Relaxed structures from a DFT study of gaseous CH2=CMeCOOMe; name: methyl methacrylate

They can include metastable forms and fragments. An ion may have rearranged or come apart. Learned potentials proposed many of the starting structures.

The neutral form of the molecule with SMILES COC(=O)C(C)=C (5 C, 8 H and 2 O atoms, singlet), relaxed in ωB97X-D3(BJ):
15
pbc="F F F"
C 2.539 -0.808 0.337
O 1.119 -0.782 0.505
C 0.475 0.163 -0.208
O 1.044 0.937 -0.944
C -1.011 0.164 -0.001
C -1.756 1.206 -0.791
C -1.594 -0.707 0.831
H 2.983 0.151 0.644
H 2.903 -1.621 0.978
H 2.802 -0.999 -0.713
H -1.584 1.073 -1.87
H -2.836 1.15 -0.591
H -1.397 2.216 -0.538
H -1.009 -1.446 1.384
H -2.678 -0.698 0.977

The cation of the molecule with SMILES COC(=O)C(C)=C (5 C, 8 H and 2 O atoms, charge +1, doublet), relaxed in ωB97X-D3(BJ):
15
pbc="F F F"
C -2.576 0.085 -0.754
O -1.156 0.437 -0.636
C -0.38 -0.424 -0.073
O -0.631 -1.514 0.411
C 1.061 -0.094 0.155
C 1.382 1.061 1.028
C 1.979 -0.991 -0.371
H -2.668 -0.85 -1.322
H -3.001 -0.022 0.253
H -3.029 0.924 -1.291
H 0.928 0.91 2.024
H 0.922 1.974 0.611
H 2.465 1.189 1.153
H 1.653 -1.92 -0.851
H 3.051 -0.764 -0.338

The anion of the molecule with SMILES COC(=O)C(C)=C (5 C, 8 H and 2 O atoms, charge -1, doublet), relaxed in ωB97X-D3(BJ):
15
pbc="F F F"
C 2.533 -0.797 0.331
O 1.141 -0.805 0.526
C 0.441 0.176 -0.215
O 1.095 0.945 -0.964
C -0.957 0.16 -0.004
C -1.731 1.198 -0.788
C -1.636 -0.728 0.855
H 2.989 0.166 0.622
H 2.943 -1.603 0.963
H 2.807 -0.983 -0.723
H -1.583 1.085 -1.877
H -2.81 1.119 -0.576
H -1.405 2.226 -0.541
H -1.102 -1.486 1.432
H -2.725 -0.671 0.96

The neutral form of the molecule with SMILES C=C(C)[C]=O (4 C, 5 H and 1 O atoms, doublet), relaxed in ωB97X-D3(BJ):
10
pbc="F F F"
C 1.404 -0.585 0.049
C 0.266 0.093 0.18
C -1.015 -0.193 -0.553
C 0.26 1.238 1.137
O -0.645 1.953 1.395
H 1.485 -1.431 -0.625
H 2.281 -0.302 0.619
H -1.32 0.677 -1.139
H -1.82 -0.402 0.156
H -0.897 -1.048 -1.22

The cation of the molecule with SMILES C=C(C)[C]=O (4 C, 5 H and 1 O atoms, charge +1, singlet), relaxed in ωB97X-D3(BJ):
10
pbc="F F F"
C 1.278 -0.649 0.221
C 0.138 0.063 0.162
C -1.019 -0.075 -0.8
C 0.045 1.065 1.151
O -0.043 1.863 1.929
H 1.45 -1.446 -0.496
H 2.049 -0.464 0.963
H -1.159 0.842 -1.375
H -1.944 -0.306 -0.268
H -0.795 -0.891 -1.487

The anion of the molecule with SMILES C=C(C)[C]=O (4 C, 5 H and 1 O atoms, charge -1, singlet), relaxed in ωB97X-D3(BJ):
10
pbc="F F F"
C 1.208 -0.881 -0.298
C 0.336 0.024 0.14
C -1.09 0.079 -0.331
C 0.832 1.083 1.203
O -0.081 1.855 1.534
H 0.956 -1.651 -1.028
H 2.225 -0.855 0.092
H -1.297 1.057 -0.778
H -1.767 -0.002 0.524
H -1.322 -0.709 -1.058

The cation of the molecule with SMILES [CH2]OC(=O)C(=C)C (5 C, 7 H and 2 O atoms, charge +1, singlet), relaxed in ωB97X-D3(BJ):
14
pbc="F F F"
C 2.815 0.469 -0.298
O 1.701 0.667 0.174
C 0.424 -0.393 -0.456
O 0.844 -1.135 -1.232
C -0.821 -0.024 0.191
C -0.875 0.962 1.104
C -1.993 -0.859 -0.277
H 3.654 1.095 0.051
H 2.972 -0.321 -1.058
H -0.005 1.542 1.415
H -1.836 1.207 1.567
H -2.152 -0.745 -1.36
H -1.825 -1.927 -0.067
H -2.902 -0.538 0.247

The anion of the molecule with SMILES [CH2]OC(=O)C(=C)C (5 C, 7 H and 2 O atoms, charge -1, singlet), relaxed in ωB97X-D3(BJ):
14
pbc="F F F"
C 1.364 -2.435 0.585
O 0.708 -1.233 0.027
C 0.289 -0.266 0.792
O 0.479 -0.15 2.001
C -0.501 0.752 -0.005
C -0.967 1.847 0.614
C -0.729 0.485 -1.472
H 1.937 -2.102 1.472
H 2.079 -2.701 -0.221
H -1.541 2.608 0.074
H -0.775 1.987 1.682
H 0.23 0.398 -2.005
H -1.327 1.288 -1.932
H -1.245 -0.478 -1.612

The neutral form of the molecule with SMILES C=C(C)C([O])=O (4 C, 5 H and 2 O atoms, doublet), relaxed in ωB97X-D3(BJ):
11
pbc="F F F"
C 1.365 0.494 -0.374
C 0.145 0.099 -0.027
C -0.396 -1.296 -0.144
C -0.781 1.117 0.523
O -0.511 2.333 0.702
O -1.957 0.881 0.876
H 1.67 1.529 -0.256
H 2.087 -0.202 -0.785
H -1.278 -1.315 -0.788
H 0.359 -1.964 -0.561
H -0.702 -1.676 0.834

The cation of the molecule with SMILES C=C(C)C([O])=O (4 C, 5 H and 2 O atoms, charge +1, triplet), relaxed in ωB97X-D3(BJ):
11
pbc="F F F"
C 1.133 -0.441 -0.902
C 0.46 -1.122 0.101
C -0.848 -1.606 0.407
C 0.011 2.878 0.477
O 0.027 1.739 0.204
O -0.007 3.994 0.746
H 2.187 -0.194 -0.791
H 0.622 -0.149 -1.821
H -1.29 -0.861 1.094
H -1.487 -1.689 -0.481
H -0.807 -2.548 0.966

The anion of the molecule with SMILES C=C(C)C([O])=O (4 C, 5 H and 2 O atoms, charge -1, singlet), relaxed in ωB97X-D3(BJ):
11
pbc="F F F"
C -0.852 0.96 0.763
C -0.021 0.147 0.117
C -0.513 -0.979 -0.75
C 1.517 0.326 0.223
O 2.182 -0.483 -0.466
O 1.924 1.242 0.969
H -0.444 1.756 1.377
H -1.933 0.849 0.694
H -1.608 -1.024 -0.765
H -0.137 -0.862 -1.769
H -0.115 -1.932 -0.393

The neutral form of the molecule with SMILES C=[C]C(=O)OC (4 C, 5 H and 2 O atoms, doublet), relaxed in ωB97X-D3(BJ):
11
pbc="F F F"
C 2.657 0.164 0.122
C 1.468 -0.294 -0.116
C 0.083 -0.112 -0.474
O -0.302 0.083 -1.604
O -0.727 -0.228 0.594
C -2.125 -0.109 0.301
H 3.497 -0.498 0.318
H 2.859 1.236 0.134
H -2.344 0.875 -0.118
H -2.635 -0.242 1.253
H -2.431 -0.876 -0.411

The cation of the molecule with SMILES C=[C]C(=O)OC (4 C, 5 H and 2 O atoms, charge +1, singlet), relaxed in ωB97X-D3(BJ):
11
pbc="F F F"
C 2.716 0.142 -0.05
C 1.417 0.111 -0.043
C 0.057 -0.101 0.051
O 0.265 1.038 -0.496
O -0.926 -0.783 0.377
C -2.295 -0.246 0.103
H 3.259 -0.705 0.357
H 3.255 0.991 -0.456
H -2.305 0.816 0.342
H -2.936 -0.822 0.762
H -2.507 -0.44 -0.946

The anion of the molecule with SMILES C=[C]C(=O)OC (4 C, 5 H and 2 O atoms, charge -1, singlet), relaxed in ωB97X-D3(BJ):
11
pbc="F F F"
C 1.782 0.634 -0.105
C 0.819 0.372 0.778
C -0.492 0.923 0.737
O -0.891 1.982 1.207
O -1.503 0.096 0.218
C -1.109 -1.135 -0.35
H 1.657 1.295 -0.977
H 2.79 0.218 -0.004
H -2.032 -1.664 -0.611
H -0.503 -0.994 -1.251
H -0.519 -1.727 0.357
